Relaxed structures from a DFT study of F on O's site in amorphous In-Ga-Zn oxide (In:Ga:Zn = 5:1:3)

They can include metastable forms and reference structures, such as a clean host or a free molecule. Learned potentials proposed many of the starting structures, and made any amorphous part.

A periodic cell (FGa8In40O95Zn24, charge +1), relaxed in r2SCAN:
168
Lattice="12.9703 0 0 0 12.9703 0 0 0 12.9703" pbc="T T T"
In 3.674 5.034 0.15
Ga 4.854 8.318 0.055
O 11.709 9.626 0.051
O 7.708 1.008 0.239
O 3.376 2.873 0.295
O 10.851 3.465 0.254
O 3.498 9.506 0.318
O 12.759 12.168 0.551
O 5.456 12.092 0.675
In 6.187 2.88 0.802
Zn 0.853 0.708 0.921
In 9.188 2.285 0.918
O 9.199 11.309 0.911
O 0.96 7.785 0.989
O 9.692 8.038 1.224
O 5.576 4.947 1.252
In 7.402 12.272 1.416
O 0.75 2.594 1.53
In 7.258 6.262 1.561
O 5.812 7.845 1.601
In 11.042 12.235 1.64
O 12.253 5.678 1.719
O 9.235 5.475 1.839
Zn 12.121 3.698 1.852
In 12.755 9.388 1.852
O 10.49 1.156 2.016
O 2.511 0.422 2.166
O 3.004 4.963 2.22
Zn 3.046 9.37 2.201
O 5.086 1.869 2.33
O 7.76 2.999 2.346
In 9.21 9.719 2.33
In 2.869 2.687 2.352
O 1.443 10.396 2.401
In 4.432 12.545 2.391
In 1.218 6.356 2.616
In 10.615 6.843 2.813
O 7.325 10.495 2.844
O 11.11 10.547 2.902
O 2.931 7.579 3.094
O 7.905 0.229 3.231
In 4.692 6.001 3.198
Zn 5.851 9.199 3.165
O 4.333 10.512 3.259
O 12.405 7.9 3.372
In 1.384 12.105 3.445
O 11.078 3.446 3.537
O 12.461 12.902 3.531
In 8.928 4.336 3.634
O 6.973 5.729 3.628
Zn 11.236 1.549 3.804
In 6.705 1.84 3.832
O 9.165 8.251 3.793
O 0.835 4.852 4.04
O 5.249 12.925 4.289
O 2.777 2.671 4.434
O 5.303 7.787 4.466
Zn 11.992 4.737 4.705
O 10.196 5.78 4.665
In 7.741 11.76 4.664
O 8.265 2.988 5.012
In 11.561 11.687 5.032
Ga 2.243 4.333 5.099
O 3.755 5.454 5.106
Ga 12.746 8.478 5.129
O 0.215 10.28 5.108
O 2.596 12.328 5.108
Zn 6.972 6.964 5.173
In 3.184 7.812 5.157
Ga 9.487 8.959 5.428
O 9.628 10.834 5.445
In 4.601 11.135 5.381
In 3.84 1.182 5.497
O 10.839 0.777 5.574
O 1.119 7.363 5.607
O 6.571 10.367 5.623
O 5.723 2.263 5.679
O 11.108 8.323 6.06
O 3.154 9.763 6.08
O 8.135 0.08 6.331
Zn 9.338 1.918 6.295
Zn 6.947 3.768 6.291
O 8.122 8.098 6.414
O 12.182 5.33 6.551
In 1.563 11.197 6.577
O 6.565 5.613 6.662
In 10.465 6.449 6.817
O 1.723 4.346 6.911
O 12.686 12.096 6.956
O 5.032 12.526 7.001
O 3.319 7.19 7.174
Ga 7.085 9.532 7.212
In 6.534 0.991 7.294
Zn 11.837 0.99 7.315
O 2.886 1.215 7.291
In 4.535 5.584 7.3
Zn 9.285 11.896 7.342
O 7.849 2.586 7.585
In 1.269 6.431 7.589
O 10.651 2.715 7.752
In 12.471 3.798 7.914
Zn 2.652 2.961 7.968
O 4.499 3.686 8.018
O 9.276 5.428 8.139
In 3.358 9.079 8.122
O 5.53 9.396 8.086
O 8.532 10.325 8.105
O 0.352 1.958 8.22
O 1.174 8.515 8.223
O 2.678 11.265 8.403
O 10.597 12.723 8.508
In 7.362 6.148 8.615
In 3.923 0.086 8.734
Zn 12.251 11.546 8.737
O 11.01 7.582 8.879
In 9.04 3.397 9.092
O 5.36 6.674 9.111
O 12.771 5.447 9.168
O 5.842 1.112 9.295
In 9.637 9.083 9.34
O 2.477 5.599 9.405
O 7.821 7.941 9.573
O 7.159 4.309 9.757
In 12.898 8.47 9.83
Zn 5.591 8.605 9.839
O 11.542 10.101 9.806
O 3.117 1.842 9.917
In 5.233 3.155 9.862
Zn 10.941 5.979 9.91
In 0.949 1.372 10.128
O 0.541 12.235 10.138
Ga 10.191 0.376 10.173
O 3.616 9.108 10.174
O 8.835 1.55 10.263
Zn 3.98 6.275 10.406
In 2.448 10.874 10.5
F 11.656 1.474 10.644
O 10.194 4.364 10.636
Ga 1.117 5.288 10.6
O 0.458 3.407 10.865
O 4.007 12.21 10.965
In 7.102 0.787 11.134
O 0.633 7.073 11.182
O 4.847 4.67 11.31
O 7.216 11.719 11.315
O 0.992 9.755 11.364
Zn 11.617 3.329 11.457
Zn 7.669 8.105 11.537
O 9.288 9.215 11.483
O 10.464 12.173 11.507
Zn 6.775 4.926 11.589
In 12.369 11.188 11.699
O 5.571 2.043 11.825
O 6.002 9.098 11.774
In 3.657 1.183 11.926
Zn 5.453 11.082 11.924
Zn 8.917 11.104 11.922
O 10.946 6.657 11.992
O 1.589 1.098 12.131
O 3.771 6.998 12.273
O 7.758 6.422 12.432
Zn 2.055 8.303 12.35
O 1.584 5.083 12.488
Ga 10.497 8.349 12.592
Zn 1.364 3.144 12.69
O 7.936 3.716 12.679
In 9.571 5.14 12.659
Zn 12.884 6.412 12.932

A periodic cell (FGa8In40O95Zn24, charge +1), relaxed in HSE06:
168
Lattice="12.9703 0 0 0 12.9703 0 0 0 12.9703" pbc="T T T"
In 3.717 5.009 0.093
Ga 4.833 8.287 0.06
O 11.735 9.626 0.061
O 7.704 0.972 0.233
O 3.379 2.871 0.277
O 10.879 3.46 0.262
O 3.479 9.465 0.338
O 12.746 12.212 0.524
O 5.502 12.027 0.725
In 6.265 2.776 0.753
Zn 0.901 0.712 0.894
In 9.227 2.237 0.855
O 5.725 4.821 0.865
O 9.196 11.283 0.925
O 0.95 7.786 1
O 9.761 8.045 1.253
In 7.425 12.252 1.446
O 0.803 2.605 1.528
In 7.196 6.167 1.571
O 5.716 7.763 1.637
In 11.053 12.2 1.624
O 12.264 5.677 1.741
Zn 12.174 3.699 1.824
O 9.201 5.466 1.877
In 12.738 9.367 1.883
O 10.444 1.094 2.021
O 2.529 0.428 2.167
O 3.137 5.034 2.182
Zn 3.016 9.407 2.213
O 5.122 1.869 2.297
In 2.919 2.716 2.326
O 7.824 2.96 2.327
In 9.221 9.697 2.35
O 1.399 10.415 2.422
In 4.441 12.562 2.375
In 1.224 6.376 2.602
In 10.605 6.833 2.821
O 7.353 10.47 2.878
O 11.106 10.538 2.897
O 2.859 7.633 3.168
Zn 5.828 9.226 3.17
O 7.842 0.208 3.266
In 4.616 6.17 3.26
O 4.315 10.546 3.26
O 12.398 7.885 3.399
In 1.399 12.132 3.437
O 11.158 3.388 3.521
O 12.464 12.862 3.545
In 9.104 4.189 3.575
O 6.717 5.765 3.578
Zn 11.251 1.487 3.792
In 6.708 1.866 3.813
O 9.178 8.23 3.805
O 0.889 4.875 4.011
O 5.167 12.965 4.28
O 2.823 2.731 4.394
O 5.237 7.901 4.539
O 10.217 5.717 4.623
Zn 12.054 4.717 4.676
In 7.777 11.75 4.694
O 8.29 3.002 5
Ga 2.262 4.365 5.114
O 3.728 5.525 5.148
In 11.567 11.668 5.052
O 2.549 12.345 5.122
Zn 6.89 6.976 5.166
In 3.116 7.87 5.223
Ga 12.708 8.442 5.167
O 0.171 10.235 5.166
Ga 9.461 8.935 5.445
O 9.637 10.811 5.448
In 4.579 11.175 5.373
In 3.83 1.22 5.463
O 10.831 0.757 5.572
O 5.743 2.274 5.648
O 1.083 7.353 5.688
O 6.546 10.443 5.655
O 11.06 8.248 6.075
O 3.143 9.811 6.114
Zn 9.33 1.919 6.318
Zn 6.961 3.788 6.267
O 8.139 0.079 6.36
O 8.053 8.128 6.382
O 12.142 5.24 6.529
In 1.54 11.202 6.58
O 6.572 5.63 6.663
In 10.453 6.361 6.771
O 1.725 4.364 6.913
O 12.671 12.079 6.967
O 5.014 12.56 6.988
O 2.902 1.291 7.244
O 3.33 7.238 7.215
Ga 7.064 9.555 7.21
In 6.523 1.006 7.264
Zn 11.813 0.976 7.316
In 4.553 5.639 7.281
Zn 9.271 11.883 7.378
O 7.82 2.609 7.593
In 1.307 6.442 7.651
O 10.626 2.715 7.772
In 12.463 3.78 7.926
Zn 2.697 3.018 7.985
O 4.531 3.748 8.006
O 9.252 5.434 8.114
O 5.532 9.435 8.113
O 8.544 10.289 8.106
O 0.311 1.942 8.226
In 3.369 9.129 8.151
O 1.2 8.527 8.269
O 2.652 11.319 8.409
O 10.588 12.72 8.525
In 7.36 6.15 8.637
In 3.89 0.127 8.684
Zn 12.241 11.552 8.76
O 11.024 7.593 8.925
In 9.031 3.402 9.103
O 12.78 5.437 9.146
O 5.372 6.703 9.094
O 5.825 1.13 9.26
O 2.456 5.605 9.399
In 9.635 9.06 9.36
O 7.828 7.926 9.601
In 5.339 3.18 9.797
O 7.193 4.343 9.809
In 12.896 8.49 9.839
O 11.536 10.101 9.824
O 3.068 1.821 9.861
Zn 10.969 5.988 9.929
Zn 5.604 8.625 9.857
In 0.928 1.374 10.119
Ga 10.182 0.371 10.185
O 8.812 1.527 10.243
O 3.64 9.186 10.186
O 0.524 12.248 10.156
Zn 3.991 6.249 10.367
In 2.444 10.918 10.502
O 10.206 4.372 10.622
Ga 1.111 5.294 10.604
F 11.633 1.474 10.668
O 0.457 3.416 10.86
O 3.998 12.235 10.991
In 7.093 0.752 11.104
O 4.799 4.626 11.207
O 0.614 7.075 11.176
O 7.212 11.703 11.291
Zn 11.613 3.336 11.446
O 1.002 9.776 11.351
O 9.298 9.194 11.504
O 10.453 12.163 11.51
Zn 7.678 8.074 11.566
Zn 6.713 4.888 11.713
In 12.367 11.185 11.704
In 3.655 1.234 11.849
O 5.59 2.02 11.786
O 6.008 9.074 11.815
Zn 5.451 11.081 11.934
Zn 8.91 11.086 11.93
O 10.951 6.64 12.032
O 1.604 1.121 12.104
O 3.782 6.977 12.236
Zn 2.045 8.31 12.345
O 1.598 5.089 12.481
O 7.784 6.402 12.476
O 8.043 3.638 12.629
Ga 10.521 8.347 12.605
Zn 1.382 3.151 12.674
In 9.57 5.126 12.671
Zn 12.886 6.409 12.938

A periodic cell (FGa8In40O95Zn24, charge -1), relaxed in r2SCAN:
168
Lattice="12.9703 0 0 0 12.9703 0 0 0 12.9703" pbc="T T T"
Ga 4.86 8.314 0.071
O 11.632 9.745 0.063
O 7.796 0.898 0.247
In 3.668 5.044 0.177
O 3.358 2.889 0.328
O 10.826 3.468 0.316
O 3.486 9.486 0.326
O 12.801 12.118 0.531
O 5.451 12.051 0.692
Zn 0.807 0.722 0.849
In 6.181 2.928 0.843
O 8.989 11.091 0.834
In 9.184 2.269 0.935
O 0.934 7.84 0.971
In 10.831 12.102 1.098
O 5.581 4.985 1.306
O 9.742 8.04 1.277
In 7.368 12.238 1.482
O 0.735 2.57 1.56
In 7.282 6.297 1.605
O 5.831 7.878 1.612
O 12.277 5.678 1.747
In 12.748 9.46 1.822
O 10.498 0.968 1.862
Zn 12.135 3.711 1.884
O 9.228 5.464 1.879
O 2.522 0.432 2.102
O 2.996 4.968 2.22
Zn 3.021 9.402 2.206
O 5.099 1.864 2.334
In 2.846 2.697 2.369
O 7.758 2.941 2.383
In 9.204 9.682 2.422
In 4.448 12.596 2.409
O 1.414 10.408 2.534
In 1.213 6.367 2.629
O 11.06 10.745 2.796
In 10.646 6.767 2.861
O 7.321 10.471 2.941
O 2.925 7.598 3.066
In 4.695 5.999 3.181
Zn 5.812 9.223 3.2
O 7.876 0.203 3.281
O 12.315 7.996 3.332
O 4.305 10.554 3.264
In 1.423 12.198 3.445
O 10.996 3.337 3.455
O 6.963 5.723 3.645
Zn 11.043 1.417 3.663
In 8.93 4.267 3.663
O 9.176 8.178 3.834
In 6.675 1.816 3.899
O 12.665 0.132 3.981
O 0.866 4.841 4.027
O 5.2 12.965 4.327
O 2.848 2.673 4.434
O 5.278 7.806 4.463
O 10.209 5.652 4.668
In 7.713 11.742 4.735
In 11.412 11.603 4.844
Zn 12.151 4.233 4.852
O 3.769 5.479 5.033
O 8.265 2.947 5.078
Ga 2.246 4.302 5.105
In 3.174 7.795 5.146
Ga 12.646 8.447 5.115
Zn 6.898 6.924 5.196
O 0.042 10.241 5.189
O 2.562 12.361 5.188
O 10.598 0.635 5.413
O 9.553 10.73 5.415
In 4.523 11.197 5.403
O 1.088 7.387 5.484
Ga 9.415 8.866 5.499
In 3.761 1.245 5.672
O 5.695 2.275 5.726
O 6.463 10.419 5.707
O 0.006 2.763 5.927
Zn 12.56 0.985 6.025
O 11.04 8.199 6.097
O 3.11 9.756 6.061
O 8.046 0.016 6.419
Zn 9.44 1.91 6.433
Zn 6.943 3.748 6.354
O 7.988 8.082 6.421
O 12.288 5.312 6.591
In 1.474 11.118 6.563
O 6.49 5.593 6.671
In 10.476 6.231 6.705
O 2.109 4.573 6.941
O 12.719 12.241 6.895
O 4.87 12.686 7.011
In 4.402 5.51 7.245
O 3.252 7.181 7.182
Ga 7.022 9.527 7.252
In 6.506 1.018 7.353
In 1.069 6.421 7.417
Zn 9.247 11.919 7.429
O 2.712 1.455 7.456
O 7.859 2.568 7.645
O 10.603 2.789 7.874
In 12.584 3.495 7.856
O 4.688 3.654 8.048
O 1.127 8.494 8.147
In 3.307 9.061 8.113
O 5.473 9.424 8.145
O 8.541 10.259 8.069
O 9.26 5.476 8.152
Zn 2.736 3.246 8.315
O 2.646 11.287 8.367
In 7.307 6.157 8.586
Zn 12.206 11.8 8.69
O 10.445 12.632 8.7
In 3.82 0.195 8.783
O 11.101 7.577 8.987
In 9.043 3.423 9.145
O 12.878 5.344 9.111
O 5.308 6.682 9.125
In 9.684 9.05 9.306
O 5.854 1.089 9.358
O 7.831 7.929 9.543
O 2.648 5.069 9.608
O 11.582 10.177 9.743
O 7.187 4.346 9.793
Zn 11.039 5.884 9.81
In 12.911 8.489 9.81
Zn 5.483 8.577 9.875
In 0.926 1.551 9.997
O 3.253 1.947 10.03
In 5.28 3.141 9.95
O 0.552 12.316 10.109
O 3.529 9.125 10.179
Ga 10.15 0.387 10.308
O 8.84 1.613 10.419
Zn 4.041 6.106 10.437
In 2.404 10.922 10.455
Ga 1.128 5.233 10.611
O 10.17 4.434 10.699
F 11.633 1.429 10.808
O 0.367 3.467 11.022
O 3.963 12.224 10.99
O 0.755 7.067 11.107
In 7.094 0.765 11.18
O 7.156 11.687 11.199
O 4.97 4.628 11.444
O 9.31 9.171 11.448
O 0.982 9.759 11.352
Zn 11.529 3.313 11.499
Zn 7.659 8.088 11.481
Zn 6.875 4.948 11.623
In 12.399 11.198 11.597
O 10.418 12.178 11.711
O 5.989 9.091 11.767
Zn 8.803 11.02 11.832
O 5.586 1.995 11.935
Zn 5.415 11.086 11.907
In 3.629 1.189 11.992
O 1.55 1.155 12.067
O 11.04 6.687 12.079
O 3.81 6.987 12.253
Zn 2.082 8.286 12.296
O 7.811 6.459 12.477
O 1.583 5.124 12.566
Ga 10.501 8.366 12.627
Zn 1.339 3.171 12.734
In 9.622 5.187 12.719
O 7.952 3.727 12.752
Zn 12.928 6.425 12.918

A periodic cell (FGa8In40O95Zn24, charge -1), relaxed in HSE06:
168
Lattice="12.9703 0 0 0 12.9703 0 0 0 12.9703" pbc="T T T"
In 3.699 5.035 0.148
Ga 4.845 8.298 0.069
O 11.649 9.744 0.09
O 7.767 0.894 0.248
O 3.371 2.887 0.325
O 10.812 3.473 0.323
O 3.471 9.455 0.342
O 12.793 12.158 0.506
O 5.481 12.007 0.738
Zn 0.842 0.739 0.808
In 6.205 2.892 0.82
In 9.186 2.245 0.882
O 8.997 11.105 0.866
O 0.925 7.834 0.996
In 10.848 12.088 1.106
O 5.613 4.923 1.202
O 9.742 8.063 1.305
In 7.383 12.243 1.509
O 0.759 2.583 1.553
In 7.247 6.242 1.595
O 5.774 7.826 1.626
O 12.288 5.677 1.783
O 10.454 0.943 1.856
Zn 12.144 3.714 1.869
O 9.206 5.46 1.886
In 12.735 9.429 1.858
O 2.527 0.436 2.1
O 3.053 5.006 2.201
Zn 2.996 9.415 2.218
O 5.132 1.852 2.312
In 2.862 2.716 2.35
O 7.797 2.916 2.366
In 9.209 9.688 2.449
In 4.448 12.607 2.399
O 1.38 10.421 2.538
In 1.24 6.346 2.604
O 11.057 10.748 2.804
In 10.623 6.774 2.853
O 7.337 10.469 2.966
O 2.89 7.615 3.103
In 4.682 6.082 3.171
Zn 5.801 9.244 3.195
O 7.824 0.187 3.319
O 4.291 10.576 3.263
O 12.28 7.995 3.361
In 1.433 12.209 3.431
O 11.063 3.306 3.476
Zn 11.058 1.373 3.642
In 9.027 4.175 3.613
O 6.823 5.769 3.606
O 9.183 8.188 3.847
In 6.673 1.832 3.882
O 12.665 0.09 3.98
O 0.939 4.837 4.013
O 5.122 0.024 4.321
O 2.906 2.706 4.402
O 5.242 7.879 4.495
O 10.129 5.649 4.612
In 11.419 11.57 4.85
In 7.754 11.728 4.766
Zn 12.278 4.147 4.853
O 3.812 5.523 5.037
O 8.274 2.953 5.058
Ga 2.329 4.338 5.089
Ga 12.624 8.411 5.147
Zn 6.853 6.942 5.186
In 3.154 7.814 5.17
O 0.012 10.204 5.236
O 2.536 12.358 5.182
O 10.597 0.604 5.396
O 9.569 10.704 5.425
In 4.515 11.212 5.393
O 1.078 7.381 5.534
Ga 9.413 8.841 5.52
In 3.773 1.249 5.633
O 5.716 2.266 5.71
O 6.456 10.474 5.731
Zn 12.548 0.937 6.024
O 0.035 2.701 5.968
O 11.015 8.124 6.117
O 3.104 9.778 6.079
Zn 6.948 3.75 6.336
O 8.063 0.005 6.448
Zn 9.438 1.896 6.426
O 7.951 8.105 6.408
O 12.284 5.253 6.559
In 10.462 6.128 6.605
In 1.473 11.122 6.552
O 6.524 5.603 6.681
O 2.131 4.592 6.912
O 12.722 12.21 6.914
O 4.878 12.688 7.004
In 4.438 5.556 7.248
O 3.274 7.202 7.187
In 6.507 1.014 7.333
Ga 7.012 9.543 7.252
O 2.758 1.477 7.406
In 1.078 6.392 7.442
Zn 9.239 11.908 7.486
O 7.849 2.569 7.636
O 10.582 2.807 7.864
In 12.582 3.449 7.87
O 4.697 3.703 8.037
In 3.302 9.071 8.121
O 8.545 10.237 8.089
O 9.309 5.507 8.156
O 1.145 8.446 8.194
O 5.473 9.43 8.15
Zn 2.75 3.263 8.271
O 2.627 11.318 8.367
In 7.33 6.163 8.592
In 3.807 0.214 8.741
Zn 12.215 11.813 8.72
O 10.451 12.647 8.724
In 9.029 3.398 9.148
O 12.862 5.336 9.077
O 5.33 6.689 9.125
O 11.11 7.621 9.101
O 5.856 1.098 9.333
In 9.683 9.051 9.345
O 2.604 5.121 9.575
O 7.854 7.907 9.568
Zn 10.98 5.842 9.673
O 7.203 4.355 9.78
In 12.911 8.498 9.831
O 11.589 10.196 9.772
In 5.303 3.138 9.905
Zn 5.478 8.588 9.879
In 0.893 1.595 9.979
O 3.26 1.953 9.98
O 0.552 12.335 10.14
O 3.536 9.175 10.168
Ga 10.151 0.382 10.335
O 8.822 1.589 10.414
Zn 4.031 6.096 10.407
In 2.398 10.951 10.446
Ga 1.105 5.258 10.606
O 10.143 4.445 10.687
F 11.603 1.449 10.848
O 0.344 3.523 11.049
O 3.947 12.244 11.01
O 0.732 7.07 11.126
In 7.078 0.753 11.168
O 7.153 11.69 11.208
O 0.995 9.774 11.346
O 4.953 4.604 11.383
Zn 11.508 3.348 11.493
Zn 7.658 8.079 11.5
O 9.305 9.174 11.481
Zn 6.854 4.924 11.631
In 12.405 11.195 11.607
O 10.413 12.172 11.727
O 5.984 9.082 11.784
In 3.621 1.232 11.934
O 5.586 1.987 11.912
Zn 8.795 11.023 11.867
Zn 5.409 11.096 11.923
O 1.556 1.212 12.031
O 11.026 6.683 12.172
O 3.824 6.975 12.23
Zn 2.069 8.284 12.307
O 7.796 6.44 12.488
O 1.616 5.145 12.57
Zn 1.351 3.205 12.728
O 7.97 3.704 12.728
In 9.607 5.19 12.717
Ga 10.501 8.373 12.655
Zn 12.916 6.425 12.932

A periodic cell (Ga8In40O96Zn24), relaxed in r2SCAN:
168
Lattice="12.9703 0 0 0 12.9703 0 0 0 12.9703" pbc="T T T"
Zn 12.772 6.459 0.028
Ga 4.762 8.304 0.022
In 3.609 4.951 0.11
O 3.135 2.742 0.182
O 10.809 3.534 0.235
O 3.366 9.534 0.186
O 7.682 0.964 0.316
Zn 0.792 0.882 0.537
O 5.482 12.077 0.637
O 12.896 12.206 0.721
In 9.199 2.284 0.811
O 9.076 11.089 0.83
In 6.23 2.86 0.865
O 0.839 7.839 0.999
In 10.892 12.151 1.083
O 5.463 4.92 1.337
O 10.36 8.285 1.435
In 7.431 12.216 1.462
O 5.654 7.784 1.604
O 0.732 2.557 1.655
In 7.183 6.187 1.651
O 10.422 0.983 1.836
Zn 12.07 3.656 1.84
O 12.285 5.633 1.795
In 12.634 9.443 1.85
O 9.25 5.6 1.918
O 2.578 0.421 2.039
O 2.824 4.95 2.115
Zn 2.942 9.461 2.15
O 5.057 1.889 2.318
In 2.832 2.632 2.33
O 7.812 2.943 2.379
In 4.465 12.563 2.383
In 9.304 9.725 2.52
O 1.329 10.373 2.607
In 1.114 6.409 2.754
O 11.145 10.813 2.818
O 7.344 10.423 2.853
In 4.526 6.108 3.009
In 10.727 6.76 2.968
O 2.873 7.644 3.036
Zn 5.836 9.207 3.16
O 4.317 10.525 3.187
O 7.817 0.172 3.298
In 1.334 12.272 3.299
O 10.955 3.304 3.415
O 12.43 7.955 3.449
Zn 11.017 1.381 3.603
In 8.966 4.291 3.664
O 7.099 5.621 3.677
O 9.172 8.068 3.793
In 6.665 1.837 3.873
O 12.675 0.224 4.094
O 0.769 4.845 4.178
O 5.176 0.019 4.301
O 2.82 2.677 4.42
O 5.31 7.779 4.388
In 7.72 11.67 4.706
O 10.457 5.565 4.831
Zn 12.026 4.208 4.889
O 3.8 5.544 4.894
In 11.421 11.58 4.885
O 8.265 2.91 5.034
Ga 2.334 4.38 5.011
In 3.248 7.886 5.125
O 2.546 12.355 5.069
Zn 6.857 6.817 5.177
Ga 12.729 8.471 5.225
O 9.524 10.592 5.154
O 10.5 0.537 5.316
In 4.505 11.206 5.344
O 0.03 10.268 5.364
O 1.183 7.388 5.512
Ga 9.402 8.76 5.469
In 3.777 1.198 5.598
O 6.417 10.332 5.585
O 5.721 2.296 5.761
Zn 12.389 1.081 6.06
O 11.052 8.195 6.118
O 3.105 9.837 6.107
Zn 9.22 1.607 6.199
O 12.083 2.892 6.347
Zn 7.139 3.735 6.39
O 7.952 7.998 6.384
O 7.94 12.914 6.405
In 1.514 11.293 6.625
O 6.497 5.501 6.696
O 2.293 4.6 6.843
In 10.638 6.299 6.95
O 12.716 12.37 6.926
O 4.95 12.604 7.008
O 3.469 7.274 7.127
Ga 6.958 9.449 7.13
In 4.432 5.459 7.265
In 6.478 1.081 7.36
O 2.744 1.191 7.382
O 12.493 5.527 7.377
In 1.402 6.508 7.464
O 8.15 2.455 7.641
Zn 8.867 11.95 7.747
Zn 2.656 3.019 8.003
O 9.246 5.224 8.024
O 8.491 10.142 7.961
O 1.185 8.566 8.119
O 4.527 3.603 8.152
In 3.318 9.157 8.159
O 5.496 9.465 8.157
In 12.392 3.634 8.281
Zn 11.87 11.811 8.531
In 7.371 6.042 8.609
O 2.571 11.276 8.597
O 10.182 12.785 8.684
In 3.911 0.017 8.798
O 11.05 7.536 8.985
O 1.119 2.923 9.105
O 5.375 6.602 9.117
In 9.633 9.041 9.301
O 5.957 1.114 9.358
In 8.992 3.332 9.391
O 2.35 5.847 9.384
O 11.069 2.483 9.521
O 7.846 7.839 9.615
O 11.444 10.227 9.585
In 12.901 8.723 9.706
O 7.071 4.229 9.789
Zn 5.648 8.493 9.805
In 5.132 3.057 10.025
O 12.553 12.924 10.048
Ga 10.595 0.715 10.234
O 3.326 1.624 10.158
O 12.425 4.825 10.221
Zn 10.9 6.087 10.183
O 3.652 8.912 10.205
In 1.158 1.301 10.323
Zn 3.954 6.354 10.396
Ga 1.058 5.601 10.609
O 8.988 1.63 10.718
O 9.79 4.676 10.814
In 2.859 10.75 10.926
O 4.437 12.057 10.889
In 7.184 0.779 11.175
O 0.564 7.334 11.161
O 0.998 10.003 11.151
O 7.43 11.709 11.157
Zn 11.539 3.361 11.321
O 4.809 4.704 11.347
O 9.339 9.231 11.474
Zn 6.79 4.956 11.587
Zn 7.729 8.107 11.574
In 12.624 11.517 11.661
O 6.013 9.042 11.808
Zn 9.134 11.193 11.769
O 10.606 12.463 11.779
O 5.584 1.986 11.941
O 0.055 2.128 11.91
Zn 5.798 11.02 11.887
O 1.916 12.888 11.887
In 3.792 0.876 12.105
O 10.963 6.792 12.152
O 3.659 6.966 12.318
Zn 1.923 8.267 12.35
O 1.464 5.128 12.37
O 7.698 6.48 12.563
Ga 10.632 8.55 12.619
O 7.842 3.803 12.804
In 9.55 5.241 12.801
Zn 1.181 3.336 12.857
O 11.78 9.941 12.896
